Relaxed structures from a DFT study of CF3COOH adsorbed on Mo(110), with half a layer of O in threefold hollows (2×1)

They can include metastable forms and reference structures, such as a clean host or a free molecule. Learned potentials proposed many of the starting structures, and made any amorphous part.

A slab (C2F3HMo64O10), relaxed in r2SCAN+rVV10 with the first 32 atoms held:
80
Lattice="10.8912 0 0 -3.6304 10.2683 0 0 0 29" pbc="T T F"
Mo 0.908 1.284 5
Mo 3.63 1.284 5
Mo 6.353 1.284 5
Mo 9.076 1.284 5
Mo 0 3.851 5
Mo 2.723 3.851 5
Mo 5.446 3.851 5
Mo 8.168 3.851 5
Mo -0.908 6.418 5
Mo 1.815 6.418 5
Mo 4.538 6.418 5
Mo 7.261 6.418 5
Mo -1.815 8.985 5
Mo 0.908 8.985 5
Mo 3.63 8.985 5
Mo 6.353 8.985 5
Mo 0 0 7.223
Mo 2.723 0 7.223
Mo 5.446 0 7.223
Mo 8.168 0 7.223
Mo -0.908 2.567 7.223
Mo 1.815 2.567 7.223
Mo 4.538 2.567 7.223
Mo 7.261 2.567 7.223
Mo -1.815 5.134 7.223
Mo 0.908 5.134 7.223
Mo 3.63 5.134 7.223
Mo 6.353 5.134 7.223
Mo -2.723 7.701 7.223
Mo 0 7.701 7.223
Mo 2.723 7.701 7.223
Mo 5.446 7.701 7.223
Mo 3.61 1.299 9.424
Mo 9.055 1.303 9.444
Mo 2.704 3.865 9.428
Mo 8.16 3.852 9.45
Mo 1.802 6.44 9.423
Mo 7.239 6.435 9.42
Mo 0.883 8.993 9.424
Mo 6.337 9.001 9.43
Mo 0.892 1.306 9.495
Mo 6.338 1.281 9.472
Mo 0.003 3.858 9.504
Mo 5.449 3.853 9.48
Mo -0.916 6.424 9.477
Mo 4.531 6.427 9.481
Mo -1.82 8.991 9.483
Mo 3.626 8.991 9.479
Mo 5.334 0.085 11.612
Mo 10.78 0.098 11.636
Mo 4.421 2.658 11.623
Mo 3.525 5.218 11.63
Mo 8.97 5.256 11.589
Mo 2.615 7.783 11.63
Mo 8.062 7.777 11.631
Mo 1.854 2.533 11.703
Mo 7.275 2.557 11.726
Mo 9.869 2.574 11.709
Mo 0.933 5.12 11.681
Mo 6.358 5.115 11.682
Mo 0.022 7.673 11.697
Mo 5.474 7.676 11.697
Mo -0.895 10.239 11.694
Mo 4.535 10.227 11.684
O 1.328 0.912 12.827
O 6.735 0.873 12.808
O 5.821 3.492 12.804
O -0.484 6.036 12.811
O 4.935 6.058 12.808
O -1.415 8.613 12.807
O 4.027 8.607 12.805
O 0.495 3.49 12.967
O 8.693 2.869 13.495
H 0.16 3.508 13.937
C 8.972 3.268 14.692
O -0.798 3.506 15.12
F 7.16 4.67 15.184
F 6.841 2.537 15.46
C 7.734 3.517 15.581
F 8.078 3.636 16.855

A slab (C2F3HMo64O10), relaxed in r2SCAN+rVV10 with the first 32 atoms held:
80
Lattice="10.8912 0 0 -3.6304 10.2683 0 0 0 29" pbc="T T F"
Mo 0.908 1.284 5
Mo 3.63 1.284 5
Mo 6.353 1.284 5
Mo 9.076 1.284 5
Mo 0 3.851 5
Mo 2.723 3.851 5
Mo 5.446 3.851 5
Mo 8.168 3.851 5
Mo -0.908 6.418 5
Mo 1.815 6.418 5
Mo 4.538 6.418 5
Mo 7.261 6.418 5
Mo -1.815 8.985 5
Mo 0.908 8.985 5
Mo 3.63 8.985 5
Mo 6.353 8.985 5
Mo 0 0 7.223
Mo 2.723 0 7.223
Mo 5.446 0 7.223
Mo 8.168 0 7.223
Mo -0.908 2.567 7.223
Mo 1.815 2.567 7.223
Mo 4.538 2.567 7.223
Mo 7.261 2.567 7.223
Mo -1.815 5.134 7.223
Mo 0.908 5.134 7.223
Mo 3.63 5.134 7.223
Mo 6.353 5.134 7.223
Mo -2.723 7.701 7.223
Mo 0 7.701 7.223
Mo 2.723 7.701 7.223
Mo 5.446 7.701 7.223
Mo 3.606 1.291 9.424
Mo 9.06 1.3 9.43
Mo 2.703 3.866 9.424
Mo 8.147 3.87 9.444
Mo 1.797 6.432 9.428
Mo 7.252 6.419 9.45
Mo 0.895 9.007 9.424
Mo 6.331 9.002 9.42
Mo 0.903 1.29 9.483
Mo 6.349 1.29 9.479
Mo 5.43 3.848 9.472
Mo -0.015 3.873 9.495
Mo -0.905 6.426 9.504
Mo 4.542 6.42 9.48
Mo -1.824 8.991 9.477
Mo 3.624 8.994 9.481
Mo 5.338 0.081 11.63
Mo 10.785 0.075 11.631
Mo 4.426 2.651 11.612
Mo 9.873 2.665 11.636
Mo 3.514 5.225 11.624
Mo 2.618 7.784 11.63
Mo 8.062 7.823 11.589
Mo 1.828 2.537 11.694
Mo 7.258 2.525 11.684
Mo 0.946 5.1 11.703
Mo 6.368 5.123 11.727
Mo 8.961 5.141 11.709
Mo 0.025 7.687 11.681
Mo 5.45 7.682 11.682
Mo -0.886 10.239 11.697
Mo 4.567 10.242 11.697
O 1.308 0.911 12.807
O 6.75 0.906 12.805
O 5.828 3.439 12.808
O 0.421 3.479 12.826
O 4.915 6.059 12.805
O -1.391 8.603 12.811
O 4.028 8.624 12.808
O -0.412 6.056 12.967
O 7.787 5.434 13.496
H -0.746 6.068 13.938
C 8.069 5.813 14.698
O -1.699 6.05 15.124
F 6.25 7.194 15.222
F 5.948 5.054 15.464
C 6.834 6.039 15.597
F 7.184 6.138 16.872

A slab (C2F3HMo64O10), relaxed in r2SCAN+rVV10 with the first 32 atoms held:
80
Lattice="10.8912 0 0 -3.6304 10.2683 0 0 0 29" pbc="T T F"
Mo 0.908 1.284 5
Mo 3.63 1.284 5
Mo 6.353 1.284 5
Mo 9.076 1.284 5
Mo 0 3.851 5
Mo 2.723 3.851 5
Mo 5.446 3.851 5
Mo 8.168 3.851 5
Mo -0.908 6.418 5
Mo 1.815 6.418 5
Mo 4.538 6.418 5
Mo 7.261 6.418 5
Mo -1.815 8.985 5
Mo 0.908 8.985 5
Mo 3.63 8.985 5
Mo 6.353 8.985 5
Mo 0 0 7.223
Mo 2.723 0 7.223
Mo 5.446 0 7.223
Mo 8.168 0 7.223
Mo -0.908 2.567 7.223
Mo 1.815 2.567 7.223
Mo 4.538 2.567 7.223
Mo 7.261 2.567 7.223
Mo -1.815 5.134 7.223
Mo 0.908 5.134 7.223
Mo 3.63 5.134 7.223
Mo 6.353 5.134 7.223
Mo -2.723 7.701 7.223
Mo 0 7.701 7.223
Mo 2.723 7.701 7.223
Mo 5.446 7.701 7.223
Mo 3.606 1.291 9.424
Mo 9.06 1.3 9.43
Mo 2.703 3.866 9.424
Mo 8.147 3.87 9.444
Mo 1.797 6.432 9.428
Mo 7.252 6.419 9.45
Mo 0.895 9.007 9.423
Mo 6.331 9.002 9.42
Mo 0.902 1.29 9.483
Mo 6.349 1.29 9.479
Mo 5.43 3.848 9.472
Mo -0.015 3.873 9.495
Mo -0.905 6.426 9.504
Mo 4.542 6.42 9.48
Mo -1.824 8.991 9.477
Mo 3.624 8.994 9.481
Mo 5.338 0.081 11.63
Mo 10.785 0.075 11.631
Mo 4.426 2.651 11.612
Mo 9.873 2.665 11.636
Mo 3.514 5.225 11.623
Mo 2.618 7.784 11.63
Mo 8.062 7.823 11.589
Mo 1.827 2.537 11.694
Mo 7.258 2.525 11.684
Mo 0.946 5.1 11.703
Mo 6.367 5.123 11.726
Mo 8.961 5.141 11.709
Mo 0.025 7.687 11.681
Mo 5.45 7.682 11.682
Mo -0.886 10.239 11.697
Mo 4.567 10.242 11.697
O 1.308 0.911 12.807
O 6.75 0.906 12.805
O 5.827 3.439 12.808
O 0.421 3.479 12.826
O 4.914 6.058 12.805
O -1.392 8.603 12.811
O 4.028 8.625 12.808
O -0.412 6.057 12.966
O 7.787 5.434 13.496
H -0.748 6.074 13.937
C 8.067 5.827 14.695
O -1.702 6.067 15.121
F 6.25 7.217 15.202
F 5.943 5.081 15.463
C 6.831 6.065 15.588
F 7.178 6.175 16.863

A slab (C2F3HMo64O10), relaxed in r2SCAN+rVV10 with the first 32 atoms held:
80
Lattice="10.8912 0 0 -3.6304 10.2683 0 0 0 29" pbc="T T F"
Mo 0.908 1.284 5
Mo 3.63 1.284 5
Mo 6.353 1.284 5
Mo 9.076 1.284 5
Mo 0 3.851 5
Mo 2.723 3.851 5
Mo 5.446 3.851 5
Mo 8.168 3.851 5
Mo -0.908 6.418 5
Mo 1.815 6.418 5
Mo 4.538 6.418 5
Mo 7.261 6.418 5
Mo -1.815 8.985 5
Mo 0.908 8.985 5
Mo 3.63 8.985 5
Mo 6.353 8.985 5
Mo 0 0 7.223
Mo 2.723 0 7.223
Mo 5.446 0 7.223
Mo 8.168 0 7.223
Mo -0.908 2.567 7.223
Mo 1.815 2.567 7.223
Mo 4.538 2.567 7.223
Mo 7.261 2.567 7.223
Mo -1.815 5.134 7.223
Mo 0.908 5.134 7.223
Mo 3.63 5.134 7.223
Mo 6.353 5.134 7.223
Mo -2.723 7.701 7.223
Mo 0 7.701 7.223
Mo 2.723 7.701 7.223
Mo 5.446 7.701 7.223
Mo 3.619 1.3 9.421
Mo 2.705 3.873 9.414
Mo 8.148 3.869 9.425
Mo 1.787 6.417 9.404
Mo 7.234 6.436 9.447
Mo 0.89 8.995 9.415
Mo 0.917 1.304 9.477
Mo 6.354 1.281 9.481
Mo 9.072 1.283 9.455
Mo -0.012 3.859 9.48
Mo 5.441 3.859 9.478
Mo -0.929 6.428 9.489
Mo 4.53 6.413 9.459
Mo -1.836 9.007 9.499
Mo 3.626 8.979 9.47
Mo 6.333 9.007 9.472
Mo 5.355 0.085 11.614
Mo 4.445 2.65 11.617
Mo 9.886 2.673 11.611
Mo 3.522 5.215 11.603
Mo 8.974 5.22 11.642
Mo 2.61 7.779 11.587
Mo 1.835 2.53 11.666
Mo 7.282 2.542 11.69
Mo 0.935 5.105 11.687
Mo 6.371 5.113 11.696
Mo 0.041 7.664 11.678
Mo 5.445 7.678 11.739
Mo 8.107 7.788 11.652
Mo -0.884 10.251 11.683
Mo 4.551 10.253 11.748
Mo 10.789 0.034 11.797
O 6.732 0.943 12.818
O 0.412 3.482 12.794
O 5.85 3.487 12.798
O -0.506 6.043 12.808
O 4.912 5.996 12.819
O -1.33 8.607 12.806
O 3.923 8.569 12.816
O 1.455 0.981 12.858
O 9.507 0.174 13.488
O 6.299 8.125 13.806
C 6.792 9.471 13.778
H 5.628 7.999 14.504
C 7.436 9.742 15.139
F 0.431 0.757 15.34
F -2.346 9.034 15.333
F 6.546 9.352 16.101

A slab (C2F3HMo64O10), relaxed in r2SCAN+rVV10 with the first 32 atoms held:
80
Lattice="10.8912 0 0 -3.6304 10.2683 0 0 0 29" pbc="T T F"
Mo 0.908 1.284 5
Mo 3.63 1.284 5
Mo 6.353 1.284 5
Mo 9.076 1.284 5
Mo 0 3.851 5
Mo 2.723 3.851 5
Mo 5.446 3.851 5
Mo 8.168 3.851 5
Mo -0.908 6.418 5
Mo 1.815 6.418 5
Mo 4.538 6.418 5
Mo 7.261 6.418 5
Mo -1.815 8.985 5
Mo 0.908 8.985 5
Mo 3.63 8.985 5
Mo 6.353 8.985 5
Mo 0 0 7.223
Mo 2.723 0 7.223
Mo 5.446 0 7.223
Mo 8.168 0 7.223
Mo -0.908 2.567 7.223
Mo 1.815 2.567 7.223
Mo 4.538 2.567 7.223
Mo 7.261 2.567 7.223
Mo -1.815 5.134 7.223
Mo 0.908 5.134 7.223
Mo 3.63 5.134 7.223
Mo 6.353 5.134 7.223
Mo -2.723 7.701 7.223
Mo 0 7.701 7.223
Mo 2.723 7.701 7.223
Mo 5.446 7.701 7.223
Mo 3.608 1.301 9.419
Mo 9.063 1.305 9.424
Mo 2.707 3.867 9.43
Mo 8.144 3.858 9.424
Mo 1.794 6.437 9.444
Mo 7.241 6.433 9.424
Mo 0.899 8.986 9.45
Mo 6.335 8.999 9.428
Mo 0.901 1.293 9.481
Mo 6.344 1.29 9.477
Mo -0.004 3.857 9.479
Mo 5.441 3.857 9.483
Mo -0.923 6.415 9.472
Mo 4.523 6.44 9.495
Mo -1.811 8.987 9.48
Mo 3.633 8.992 9.504
Mo 5.339 0.122 11.589
Mo 10.786 0.083 11.63
Mo 4.432 2.642 11.632
Mo 9.876 2.648 11.63
Mo 3.52 5.232 11.636
Mo 8.964 5.219 11.612
Mo 8.052 7.792 11.624
Mo 1.844 2.541 11.697
Mo 7.282 2.538 11.697
Mo 0.905 5.092 11.684
Mo 6.366 5.104 11.695
Mo 0.014 7.69 11.726
Mo 2.608 7.707 11.709
Mo 5.484 7.667 11.703
Mo -0.903 10.249 11.682
Mo 4.563 10.254 11.681
O 1.305 0.923 12.808
O 6.777 0.902 12.811
O 0.397 3.473 12.805
O 5.845 3.478 12.807
O -0.526 6.006 12.808
O 4.959 6.046 12.827
O -1.439 8.625 12.805
O 4.125 8.623 12.967
O 1.432 8 13.495
H 3.791 8.639 13.937
C 1.712 8.392 14.694
O 2.834 8.63 15.121
F -0.102 9.788 15.195
F -0.417 7.652 15.458
C 0.474 8.633 15.584
F 0.818 8.745 16.86

A slab (C2F3HMo64O10), relaxed in r2SCAN+rVV10 with the first 32 atoms held:
80
Lattice="10.8912 0 0 -3.6304 10.2683 0 0 0 29" pbc="T T F"
Mo 0.908 1.284 5
Mo 3.63 1.284 5
Mo 6.353 1.284 5
Mo 9.076 1.284 5
Mo 0 3.851 5
Mo 2.723 3.851 5
Mo 5.446 3.851 5
Mo 8.168 3.851 5
Mo -0.908 6.418 5
Mo 1.815 6.418 5
Mo 4.538 6.418 5
Mo 7.261 6.418 5
Mo -1.815 8.985 5
Mo 0.908 8.985 5
Mo 3.63 8.985 5
Mo 6.353 8.985 5
Mo 0 0 7.223
Mo 2.723 0 7.223
Mo 5.446 0 7.223
Mo 8.168 0 7.223
Mo -0.908 2.567 7.223
Mo 1.815 2.567 7.223
Mo 4.538 2.567 7.223
Mo 7.261 2.567 7.223
Mo -1.815 5.134 7.223
Mo 0.908 5.134 7.223
Mo 3.63 5.134 7.223
Mo 6.353 5.134 7.223
Mo -2.723 7.701 7.223
Mo 0 7.701 7.223
Mo 2.723 7.701 7.223
Mo 5.446 7.701 7.223
Mo 3.61 1.299 9.424
Mo 9.055 1.303 9.444
Mo 2.705 3.865 9.428
Mo 8.16 3.852 9.45
Mo 1.802 6.44 9.424
Mo 7.239 6.435 9.42
Mo 0.883 8.993 9.424
Mo 6.337 9.002 9.43
Mo 0.892 1.306 9.495
Mo 6.338 1.281 9.472
Mo 0.003 3.858 9.504
Mo 5.45 3.853 9.48
Mo -0.916 6.424 9.477
Mo 4.531 6.427 9.481
Mo -1.82 8.991 9.483
Mo 3.626 8.992 9.479
Mo 5.334 0.085 11.612
Mo 10.78 0.099 11.636
Mo 4.422 2.658 11.623
Mo 3.525 5.218 11.63
Mo 8.97 5.256 11.589
Mo 2.615 7.783 11.63
Mo 8.062 7.777 11.631
Mo 1.854 2.533 11.703
Mo 7.275 2.557 11.726
Mo 9.869 2.574 11.71
Mo 0.933 5.12 11.681
Mo 6.358 5.115 11.682
Mo 0.022 7.673 11.697
Mo 5.475 7.676 11.697
Mo -0.895 10.239 11.694
Mo 4.535 10.227 11.685
O 1.328 0.913 12.826
O 6.735 0.873 12.808
O 5.821 3.492 12.804
O -0.484 6.036 12.811
O 4.936 6.058 12.808
O -1.415 8.613 12.807
O 4.027 8.607 12.805
O 0.496 3.49 12.967
O 8.694 2.872 13.497
H 0.161 3.508 13.937
C 8.974 3.27 14.694
O -0.794 3.506 15.121
F 7.163 4.672 15.184
F 6.845 2.54 15.464
C 7.738 3.52 15.582
F 8.082 3.642 16.857

A slab (C2F3HMo64O10), relaxed in r2SCAN+rVV10 with the first 32 atoms held:
80
Lattice="10.8912 0 0 -3.6304 10.2683 0 0 0 29" pbc="T T F"
Mo 0.908 1.284 5
Mo 3.63 1.284 5
Mo 6.353 1.284 5
Mo 9.076 1.284 5
Mo 0 3.851 5
Mo 2.723 3.851 5
Mo 5.446 3.851 5
Mo 8.168 3.851 5
Mo -0.908 6.418 5
Mo 1.815 6.418 5
Mo 4.538 6.418 5
Mo 7.261 6.418 5
Mo -1.815 8.985 5
Mo 0.908 8.985 5
Mo 3.63 8.985 5
Mo 6.353 8.985 5
Mo 0 0 7.223
Mo 2.723 0 7.223
Mo 5.446 0 7.223
Mo 8.168 0 7.223
Mo -0.908 2.567 7.223
Mo 1.815 2.567 7.223
Mo 4.538 2.567 7.223
Mo 7.261 2.567 7.223
Mo -1.815 5.134 7.223
Mo 0.908 5.134 7.223
Mo 3.63 5.134 7.223
Mo 6.353 5.134 7.223
Mo -2.723 7.701 7.223
Mo 0 7.701 7.223
Mo 2.723 7.701 7.223
Mo 5.446 7.701 7.223
Mo 3.614 1.3 9.43
Mo 9.051 1.291 9.424
Mo 2.702 3.87 9.444
Mo 8.149 3.866 9.424
Mo 1.807 6.419 9.45
Mo 7.243 6.432 9.428
Mo 0.886 9.002 9.42
Mo 6.34 9.007 9.423
Mo 0.903 1.29 9.479
Mo 6.348 1.29 9.483
Mo -0.015 3.848 9.472
Mo 5.43 3.873 9.495
Mo -0.903 6.42 9.48
Mo 4.541 6.426 9.504
Mo -1.822 8.994 9.481
Mo 3.622 8.991 9.477
Mo 5.339 0.075 11.631
Mo 10.784 0.081 11.63
Mo 4.427 2.666 11.636
Mo 9.872 2.652 11.612
Mo 8.96 5.225 11.623
Mo 2.617 7.823 11.589
Mo 8.063 7.785 11.63
Mo 1.813 2.525 11.685
Mo 7.273 2.538 11.695
Mo 0.922 5.123 11.726
Mo 3.516 5.141 11.71
Mo 6.392 5.1 11.703
Mo 0.005 7.682 11.682
Mo 5.471 7.687 11.681
Mo -0.879 10.243 11.697
Mo 4.56 10.24 11.697
O 1.305 0.906 12.805
O 6.753 0.911 12.807
O 0.382 3.44 12.808
O 5.866 3.479 12.827
O -0.531 6.058 12.805
O -1.417 8.625 12.808
O 4.054 8.603 12.811
O 5.034 6.057 12.967
O 2.341 5.436 13.497
H 4.699 6.073 13.938
C 2.622 5.828 14.695
O 3.745 6.066 15.122
F 0.806 7.219 15.196
F 0.499 5.084 15.467
C 1.386 6.068 15.588
F 1.733 6.185 16.862

A slab (C2F3HMo64O10), relaxed in r2SCAN+rVV10 with the first 32 atoms held:
80
Lattice="10.8912 0 0 -3.6304 10.2683 0 0 0 29" pbc="T T F"
Mo 0.908 1.284 5
Mo 3.63 1.284 5
Mo 6.353 1.284 5
Mo 9.076 1.284 5
Mo 0 3.851 5
Mo 2.723 3.851 5
Mo 5.446 3.851 5
Mo 8.168 3.851 5
Mo -0.908 6.418 5
Mo 1.815 6.418 5
Mo 4.538 6.418 5
Mo 7.261 6.418 5
Mo -1.815 8.985 5
Mo 0.908 8.985 5
Mo 3.63 8.985 5
Mo 6.353 8.985 5
Mo 0 0 7.223
Mo 2.723 0 7.223
Mo 5.446 0 7.223
Mo 8.168 0 7.223
Mo -0.908 2.567 7.223
Mo 1.815 2.567 7.223
Mo 4.538 2.567 7.223
Mo 7.261 2.567 7.223
Mo -1.815 5.134 7.223
Mo 0.908 5.134 7.223
Mo 3.63 5.134 7.223
Mo 6.353 5.134 7.223
Mo -2.723 7.701 7.223
Mo 0 7.701 7.223
Mo 2.723 7.701 7.223
Mo 5.446 7.701 7.223
Mo 3.61 1.302 9.439
Mo 9.058 1.298 9.43
Mo 2.71 3.856 9.444
Mo 8.152 3.865 9.427
Mo 1.794 6.438 9.416
Mo 7.245 6.438 9.431
Mo 0.893 9 9.428
Mo 6.329 8.993 9.427
Mo 0.893 1.282 9.471
Mo 6.337 1.303 9.492
Mo 0.004 3.853 9.49
Mo 5.446 3.86 9.493
Mo -0.915 6.427 9.482
Mo 4.532 6.426 9.475
Mo -1.818 8.99 9.478
Mo 3.626 8.994 9.484
Mo 5.337 0.09 11.631
Mo 10.784 0.086 11.617
Mo 9.873 2.67 11.627
Mo 8.978 5.206 11.63
Mo 3.524 5.264 11.595
Mo 2.618 7.77 11.636
Mo 8.056 7.788 11.629
Mo 7.291 2.541 11.7
Mo 1.841 2.573 11.714
Mo 4.454 2.596 11.692
Mo 0.918 5.117 11.684
Mo 6.371 5.096 11.69
Mo 0.024 7.67 11.696
Mo 5.469 7.676 11.698
Mo -0.909 10.229 11.678
Mo 4.557 10.236 11.699
O 1.298 0.879 12.811
O 6.766 0.911 12.818
O 5.893 3.488 12.838
O 4.95 6.041 12.808
O -0.503 6.051 12.816
O -1.408 8.61 12.805
O 4.019 8.613 12.811
O 0.414 3.475 12.916
O 3.145 2.765 13.549
H 0.962 3.384 14.183
C 2.779 3.016 14.716
O 1.597 3.325 15.061
F 4.778 2.106 15.561
C 3.855 3.028 15.815
F 4.437 4.233 15.821
F 3.323 2.8 17.011

A slab (C2F3HMo64O10), relaxed in r2SCAN+rVV10 with the first 32 atoms held:
80
Lattice="10.8912 0 0 -3.6304 10.2683 0 0 0 29" pbc="T T F"
Mo 0.908 1.284 5
Mo 3.63 1.284 5
Mo 6.353 1.284 5
Mo 9.076 1.284 5
Mo 0 3.851 5
Mo 2.723 3.851 5
Mo 5.446 3.851 5
Mo 8.168 3.851 5
Mo -0.908 6.418 5
Mo 1.815 6.418 5
Mo 4.538 6.418 5
Mo 7.261 6.418 5
Mo -1.815 8.985 5
Mo 0.908 8.985 5
Mo 3.63 8.985 5
Mo 6.353 8.985 5
Mo 0 0 7.223
Mo 2.723 0 7.223
Mo 5.446 0 7.223
Mo 8.168 0 7.223
Mo -0.908 2.567 7.223
Mo 1.815 2.567 7.223
Mo 4.538 2.567 7.223
Mo 7.261 2.567 7.223
Mo -1.815 5.134 7.223
Mo 0.908 5.134 7.223
Mo 3.63 5.134 7.223
Mo 6.353 5.134 7.223
Mo -2.723 7.701 7.223
Mo 0 7.701 7.223
Mo 2.723 7.701 7.223
Mo 5.446 7.701 7.223
Mo 3.613 1.301 9.43
Mo 9.054 1.3 9.424
Mo 2.704 3.863 9.438
Mo 8.154 3.865 9.418
Mo 7.244 6.43 9.419
Mo 0.891 8.999 9.431
Mo 6.334 9.003 9.427
Mo 0.9 1.291 9.482
Mo 6.351 1.294 9.481
Mo -0.012 3.849 9.468
Mo 5.438 3.858 9.484
Mo -0.913 6.423 9.468
Mo 1.81 6.433 9.454
Mo 4.521 6.429 9.503
Mo -1.828 8.997 9.475
Mo 3.624 8.993 9.488
Mo 5.328 0.069 11.634
Mo 10.771 0.085 11.634
Mo 4.43 2.664 11.644
Mo 9.88 2.666 11.624
Mo 8.977 5.237 11.608
Mo 8.045 7.787 11.624
Mo 2.721 0.001 11.69
Mo 7.281 2.526 11.692
Mo 1.817 2.553 11.695
Mo 0.895 5.13 11.684
Mo 6.381 5.102 11.681
Mo 3.558 5.152 11.674
Mo -0.057 7.697 11.665
Mo 5.453 7.669 11.682
Mo 2.578 7.792 11.711
Mo 4.551 10.232 11.687
O 1.283 0.93 12.806
O 6.755 0.914 12.808
O 0.398 3.48 12.82
O 5.858 3.474 12.809
O 5.016 6.04 12.821
O -0.523 6.056 12.809
O -1.452 8.646 12.806
O 4.109 8.625 12.835
H 1.387 8.701 12.795
O 2.387 6.027 13.237
C 2.555 5.585 14.499
O 2.984 4.506 14.776
F 0.882 7.074 15.274
C 2.123 6.643 15.535
F 2.952 7.692 15.47
F 2.156 6.142 16.76

A slab (C2F3HMo64O10), relaxed in r2SCAN+rVV10 with the first 32 atoms held:
80
Lattice="10.8912 0 0 -3.6304 10.2683 0 0 0 29" pbc="T T F"
Mo 0.908 1.284 5
Mo 3.63 1.284 5
Mo 6.353 1.284 5
Mo 9.076 1.284 5
Mo 0 3.851 5
Mo 2.723 3.851 5
Mo 5.446 3.851 5
Mo 8.168 3.851 5
Mo -0.908 6.418 5
Mo 1.815 6.418 5
Mo 4.538 6.418 5
Mo 7.261 6.418 5
Mo -1.815 8.985 5
Mo 0.908 8.985 5
Mo 3.63 8.985 5
Mo 6.353 8.985 5
Mo 0 0 7.223
Mo 2.723 0 7.223
Mo 5.446 0 7.223
Mo 8.168 0 7.223
Mo -0.908 2.567 7.223
Mo 1.815 2.567 7.223
Mo 4.538 2.567 7.223
Mo 7.261 2.567 7.223
Mo -1.815 5.134 7.223
Mo 0.908 5.134 7.223
Mo 3.63 5.134 7.223
Mo 6.353 5.134 7.223
Mo -2.723 7.701 7.223
Mo 0 7.701 7.223
Mo 2.723 7.701 7.223
Mo 5.446 7.701 7.223
Mo 3.614 1.295 9.437
Mo 9.052 1.304 9.426
Mo 8.145 3.866 9.422
Mo 1.806 6.425 9.428
Mo 7.245 6.44 9.421
Mo 0.895 8.998 9.427
Mo 6.339 9.011 9.41
Mo 0.903 1.284 9.473
Mo 6.332 1.306 9.49
Mo 0.001 3.854 9.481
Mo 2.726 3.863 9.47
Mo 5.428 3.875 9.513
Mo -0.911 6.422 9.477
Mo 4.545 6.436 9.482
Mo -1.818 8.988 9.476
Mo 3.621 8.995 9.477
Mo 5.322 0.092 11.63
Mo 10.766 0.077 11.612
Mo 9.85 2.644 11.62
Mo 8.938 5.211 11.626
Mo 2.622 7.745 11.62
Mo 8.061 7.789 11.619
Mo 1.798 2.507 11.679
Mo 7.252 2.547 11.697
Mo 4.421 2.551 11.739
Mo 0.888 5.091 11.678
Mo 6.388 5.091 11.688
Mo 3.442 5.216 11.709
Mo 0.022 7.658 11.689
Mo 5.468 7.725 11.651
Mo -0.908 10.208 11.679
Mo 4.537 10.238 11.689
O 1.28 0.862 12.795
O 6.758 0.914 12.817
O 0.389 3.46 12.806
O -0.52 6.032 12.803
O -1.415 8.592 12.807
O 4.034 8.605 12.807
O 5.885 3.511 12.854
O 5.098 6.119 12.973
O 3.354 2.628 13.65
O 3.026 4.834 13.845
H 4.951 6.119 13.928
C 3.062 3.671 14.3
C 2.725 3.481 15.791
F 2.223 2.274 16.025
F 1.858 4.401 16.206
F 3.86 3.618 16.501

A slab (C2F3HMo64O10), relaxed in rev-vdW-DF2 with the first 32 atoms held:
80
Lattice="10.9054 0 0 -3.6351 10.2817 0 0 0 29.0377" pbc="T T F"
Mo 0.909 1.286 5.007
Mo 3.635 1.286 5.007
Mo 6.361 1.286 5.007
Mo 9.088 1.286 5.007
Mo 0 3.856 5.007
Mo 2.727 3.856 5.007
Mo 5.453 3.856 5.007
Mo 8.179 3.856 5.007
Mo -0.909 6.426 5.007
Mo 1.817 6.426 5.007
Mo 4.544 6.426 5.007
Mo 7.27 6.426 5.007
Mo -1.817 8.997 5.007
Mo 0.909 8.997 5.007
Mo 3.635 8.997 5.007
Mo 6.361 8.997 5.007
Mo 0 0 7.232
Mo 2.727 0 7.232
Mo 5.453 0 7.232
Mo 8.179 0 7.232
Mo -0.909 2.57 7.232
Mo 1.817 2.57 7.232
Mo 4.544 2.57 7.232
Mo 7.27 2.57 7.232
Mo -1.817 5.141 7.232
Mo 0.909 5.141 7.232
Mo 3.635 5.141 7.232
Mo 6.361 5.141 7.232
Mo -2.727 7.711 7.232
Mo 0 7.711 7.232
Mo 2.727 7.711 7.232
Mo 5.453 7.711 7.232
Mo 9.069 1.3 9.439
Mo 8.161 3.87 9.438
Mo 1.796 6.448 9.428
Mo 7.253 6.447 9.441
Mo 0.892 9.013 9.44
Mo 6.336 9.006 9.437
Mo 0.895 1.286 9.484
Mo 3.612 1.306 9.45
Mo 6.344 1.305 9.505
Mo 0.003 3.857 9.501
Mo 2.712 3.861 9.456
Mo 5.452 3.865 9.504
Mo -0.917 6.435 9.494
Mo 4.537 6.436 9.486
Mo -1.822 9.002 9.49
Mo 3.628 9.006 9.497
Mo 5.343 0.093 11.648
Mo 10.792 0.09 11.632
Mo 9.883 2.676 11.643
Mo 8.986 5.222 11.643
Mo 3.527 5.274 11.609
Mo 8.063 7.802 11.645
Mo 7.295 2.549 11.71
Mo 1.835 2.581 11.732
Mo 4.457 2.612 11.704
Mo 0.912 5.127 11.695
Mo 6.372 5.11 11.7
Mo 0.015 7.687 11.705
Mo 5.467 7.69 11.707
Mo 2.616 7.791 11.652
Mo -0.919 10.249 11.689
Mo 4.555 10.255 11.708
O 1.295 0.883 12.835
O 6.779 0.915 12.842
O -0.499 6.062 12.84
O 4.959 6.051 12.832
O -1.408 8.625 12.83
O 4.03 8.627 12.836
O 0.408 3.484 12.935
O 5.908 3.497 12.859
O 3.151 2.764 13.57
H 0.971 3.392 14.243
C 2.797 3.002 14.752
O 1.61 3.325 15.111
F 4.799 2.046 15.582
C 3.878 2.981 15.856
F 4.479 4.189 15.889
F 3.339 2.731 17.056
